Relaxed crystal structures

FeSO4·H2O (C2/c), relaxed in r2SCAN:
{"group": "C2/c", "cell": {"a": 6.992, "b": 7.635, "c": 7.598, "beta": 115.96}, "sites": [["Fe", "4c", 0.25, 0.25, 0], ["H", "8f", 0.0853, 0.0325, 0.7067], ["S", "4e", 0, 0.4096, 0.25], ["O", "4e", 0, 0.8924, 0.25], ["O", "8f", 0.0166, 0.3007, 0.0982], ["O", "8f", 0.1922, 0.4754, 0.8393]]}

NH4FeO2 (I-42d), relaxed in r2SCAN:
{"group": "I-42d", "cell": {"a": 5.515, "c": 8.786}, "sites": [["Fe", "4a", 0, 0, 0], ["N", "4b", 0, 0, 0.5], ["O", "8d", 0.1091, 0.25, 0.125], ["H", "16e", 0.3648, 0.4164, 0.0639]]}

Fe2(NH3)2O3 (R32), relaxed in r2SCAN:
{"group": "R32", "cell": {"a": 5.928, "c": 12.442}, "sites": [["Fe", "6c", 0, 0, 0.2972], ["N", "6c", 0, 0, 0.1293], ["O", "9d", 0.4302, 0, 0], ["H", "18f", 0.1437, -0.0272, 0.0967]]}

NH4FeS2 (C2/c), relaxed in r2SCAN:
{"group": "C2/c", "cell": {"a": 7.344, "b": 11.399, "c": 5.462, "beta": 112.55}, "sites": [["Fe", "4e", 0, 0.9972, 0.25], ["N", "4e", 0, 0.3528, 0.25], ["S", "8f", 0.188, 0.1073, 0.1009], ["H", "8f", 0.0689, 0.2994, 0.1594], ["H", "8f", 0.1022, 0.4048, 0.3887]]}

NH4FeS2 (I-42d), relaxed in r2SCAN:
{"group": "I-42d", "cell": {"a": 6.747, "c": 9.594}, "sites": [["Fe", "4a", 0, 0, 0], ["N", "4b", 0, 0, 0.5], ["S", "8d", 0.1238, 0.25, 0.125], ["H", "16e", 0.3917, 0.4332, 0.0601]]}

Fe2(NH3)2N3H3 (R32), relaxed in r2SCAN:
{"group": "R32", "cell": {"a": 5.853, "c": 15.222}, "sites": [["Fe", "6c", 0, 0, 0.3083], ["N", "6c", 0, 0, 0.165], ["N", "9d", 0.3768, 0, 0], ["H", "9d", 0.2023, 0, 0], ["H", "18f", 0.1161, -0.0667, 0.1387]]}

Fe2(NH3)2S3 (R32), relaxed in r2SCAN:
{"group": "R32", "cell": {"a": 6.953, "c": 13.839}, "sites": [["Fe", "6c", 0, 0, 0.2932], ["N", "6c", 0, 0, 0.1435], ["S", "9d", 0.4021, 0, 0], ["H", "18f", 0.1213, -0.0249, 0.1146]]}

NH4FeF4 (I-4c2), relaxed in r2SCAN:
{"group": "I-4c2", "cell": {"a": 5.29, "c": 12.957}, "sites": [["Fe", "4b", 0, 0, 0], ["N", "4c", 0, 0.5, 0.25], ["F", "8f", 0, 0, 0.1466], ["F", "8h", 0.1835, 0.6835, 0], ["H", "16i", -0.0019, 0.34, 0.2049]]}

Fe2(NH3)2Se3 (R32), relaxed in r2SCAN:
{"group": "R32", "cell": {"a": 7.004, "c": 15.487}, "sites": [["Fe", "6c", 0, 0, 0.2953], ["N", "6c", 0, 0, 0.1612], ["Se", "9d", 0.3582, 0, 0], ["H", "18f", 0.1078, -0.0414, 0.1345]]}

Fe2(NH3)2S3 (Cm), relaxed in r2SCAN:
{"group": "Cm", "cell": {"a": 6.551, "b": 11.321, "c": 5.833, "beta": 113.32}, "sites": [["Fe", "4b", 0.038, 0.3348, 0.113], ["N", "4b", 0.177, 0.3411, 0.5014], ["S", "2a", 0.635, 0, -0.0154], ["S", "4b", 0.1765, 0.1764, 0.0076], ["H", "4b", 0.3392, 0.3672, 0.5792], ["H", "4b", 0.1762, 0.2617, 0.5841], ["H", "4b", 0.0968, 0.3964, 0.5763]]}

Fe2(NH3)2S3 (C2), relaxed in r2SCAN:
{"group": "C2", "cell": {"a": 9.229, "b": 6.89, "c": 6.428, "beta": 108.61}, "sites": [["Fe", "4c", 0.0753, 0, 0.2144], ["N", "4c", 0.3135, 0.0008, 0.3305], ["S", "2a", 0, 0.2518, 0], ["S", "2a", 0, 0.7451, 0], ["S", "2b", 0, 0.0058, 0.5], ["H", "4c", 0.356, 0.0767, 0.2261], ["H", "4c", 0.3578, 0.864, 0.3426], ["H", "4c", 0.354, 0.0644, 0.4806]]}
